Relaxed structures from a DFT study of these cases:
- rutile TiO2 with 1 Al for Ti and 1 Ta for Ti in 16 formula units; lowest arrangement found, stress-free
- anatase TiO2 with 1 Al for Ti and 1 Ta for Ti in 16 formula units; lowest arrangement found, stress-free
- α-PbO2-type TiO2 with 1 Al for Ti and 1 Ta for Ti in 16 formula units; lowest arrangement found, stress-free
- brookite TiO2 with 1 Al for Ti and 1 Ta for Ti in 16 formula units; lowest arrangement found, stress-free

They can include metastable forms, forms that only their symmetry keeps from distorting, and reference structures, such as a clean host or a free molecule. Many lattices were held, and may come from another functional. Learned potentials proposed many of the starting structures, and made any amorphous part.

A crystal, started in the brookite structure (1 Al, 32 O, 1 Ta and 14 Ti atoms), relaxed in PBEsol with the lattice free:
48
Lattice="-0.0103 5.436 5.1234 -0.0013 5.4402 -5.1279 -9.1645 0.0097 0.0081" pbc="T T T"
Ti -1.208 4.934 -4.432
O -9.075 6.257 -4.192
O -4.506 6.27 -3.501
Ti -5.824 4.949 -3.245
O -2.106 4.864 -2.755
O -2.475 7.573 -2.754
O -6.683 3.327 -2.375
O -7.071 6.034 -2.339
Ti -1.097 3.277 -1.89
Ti -3.426 5.978 -1.88
Ti -1.149 8.592 -1.793
O -9.055 1.906 -1.641
O -4.678 4.649 -1.619
O -9.066 7.302 -1.572
O -0.063 4.613 -0.95
O -4.497 1.938 -0.933
O -4.486 7.37 -0.946
Ti -5.793 3.295 -0.68
Al -7.952 6.016 -0.676
Ti -5.765 8.682 -0.709
O -2.484 0.607 -0.171
O -2.099 3.317 -0.191
O -2.485 6.044 -0.178
O -2.113 8.751 -0.163
O -7.05 2.124 0.208
O -6.706 4.856 0.179
O -7.05 7.543 0.154
O -6.712 10.286 0.195
Ti -3.433 2.192 0.712
Ta -1.183 4.885 0.715
Ti -3.434 7.672 0.751
O -9.014 6.24 0.927
O -4.677 3.548 0.951
O -4.695 8.985 0.951
O -4.5 6.259 1.616
O -0.084 8.965 1.601
O -0.092 3.484 1.666
Ti -5.804 4.931 1.833
Ti -7.953 7.645 1.836
Ti -7.944 2.141 1.888
O -2.12 4.85 2.417
O -2.476 7.574 2.381
O -6.694 3.324 2.742
O -7.052 6.052 2.752
Ti -3.453 5.993 3.281
O -4.693 4.656 3.517
O -0.1 4.616 4.176
Ti -8.003 5.959 4.417

A crystal, started in the brookite structure (1 Al, 32 O, 1 Ta and 14 Ti atoms), loosely relaxed in r2SCAN+rVV10 with the lattice free:
48
Lattice="-0.0083 5.4361 5.1262 0 5.4388 -5.1291 -9.1592 0.007 0.0074" pbc="T T T"
Ti -1.205 4.933 -4.431
O -9.072 6.259 -4.194
O -4.506 6.274 -3.498
Ti -5.819 4.947 -3.245
O -2.107 4.855 -2.755
O -2.467 7.564 -2.754
O -6.682 3.328 -2.378
O -7.063 6.034 -2.332
Ti -1.098 3.275 -1.888
Ti -3.423 5.976 -1.876
Ti -1.147 8.59 -1.792
O -9.053 1.899 -1.645
O -4.672 4.642 -1.621
O -9.06 7.294 -1.571
O -4.497 1.931 -0.93
O -0.056 4.613 -0.947
O -4.484 7.362 -0.941
Ti -5.794 3.29 -0.681
Al -7.946 6.011 -0.677
Ti -5.762 8.68 -0.709
O -2.479 0.612 -0.172
O -2.098 3.323 -0.19
O -2.475 6.048 -0.177
O -2.113 8.755 -0.163
O -7.041 2.114 0.21
O -6.71 4.851 0.178
O -7.042 7.53 0.15
O -6.711 10.276 0.198
Ti -3.43 2.193 0.712
Ta -1.173 4.888 0.716
Ti -3.429 7.671 0.753
O -4.67 3.553 0.946
O -9.006 6.242 0.922
O -4.686 8.988 0.95
O -4.5 6.263 1.621
O -0.077 8.968 1.605
O -0.087 3.489 1.67
Ti -5.799 4.93 1.83
Ti -7.943 7.641 1.831
Ti -7.939 2.136 1.894
O -2.119 4.842 2.413
O -2.468 7.566 2.382
O -6.693 3.328 2.743
O -7.042 6.055 2.754
Ti -3.447 5.987 3.284
O -4.685 4.647 3.514
O -0.096 4.613 4.182
Ti -7.996 5.958 4.418

A crystal, started in the brookite structure (1 Al, 32 O, 1 Ta and 14 Ti atoms), loosely relaxed in LDA with the lattice free:
48
Lattice="-0.0094 5.3903 5.0849 -0.0009 5.3941 -5.0889 -9.0927 0.0086 0.0076" pbc="T T T"
Ti -1.195 4.883 -4.397
O -9.005 6.205 -4.158
O -4.47 6.217 -3.479
Ti -5.774 4.899 -3.224
O -2.09 4.821 -2.729
O -2.453 7.508 -2.732
O -6.631 3.299 -2.359
O -7.014 5.98 -2.322
Ti -1.095 3.255 -1.878
Ti -3.399 5.937 -1.864
Ti -1.138 8.525 -1.774
O -8.984 1.889 -1.629
O -4.642 4.61 -1.604
O -8.992 7.237 -1.556
O -4.461 1.923 -0.931
O -0.059 4.575 -0.946
O -4.449 7.309 -0.941
Ti -5.746 3.272 -0.676
Al -7.887 5.964 -0.672
Ti -5.724 8.62 -0.706
O -2.466 0.601 -0.167
O -2.083 3.285 -0.192
O -2.468 5.995 -0.175
O -2.098 8.676 -0.157
O -6.992 7.478 0.15
O -6.993 2.101 0.202
O -6.657 4.814 0.176
O -6.661 10.197 0.188
Ti -3.403 2.166 0.707
Ta -1.172 4.84 0.715
Ti -3.41 7.6 0.743
O -4.64 3.519 0.946
O -8.94 6.189 0.923
O -4.66 8.91 0.949
O -4.463 6.205 1.6
O -0.083 8.892 1.584
O -0.089 3.451 1.655
Ti -5.756 4.881 1.819
Ti -7.886 7.577 1.821
Ti -7.882 2.11 1.874
O -2.104 4.803 2.409
O -2.453 7.506 2.365
O -6.641 3.296 2.717
O -6.994 6.003 2.729
Ti -3.422 5.949 3.258
O -4.659 4.617 3.493
O -0.101 4.578 4.143
Ti -7.938 5.921 4.38
